Relaxed crystal structures

InAsTe2 (R-3m), relaxed in r2SCAN+rVV10:
{"group": "R-3m", "cell": {"a": 4.284, "c": 21.232}, "sites": [["In", "3a", 0, 0, 0], ["As", "3b", 0, 0, 0.5], ["Te", "6c", 0, 0, 0.243]]}

SnGeTe2 (Cm), relaxed in r2SCAN+rVV10:
{"group": "Cm", "cell": {"a": 7.724, "b": 4.314, "c": 7.495, "beta": 108.85}, "sites": [["Ge", "2a", 0, 0, 0], ["Sn", "2a", 0.5111, 0, 0.5004], ["Te", "2a", 0.7885, 0, 0.2464], ["Te", "2a", 0.2992, 0, 0.7768]]}
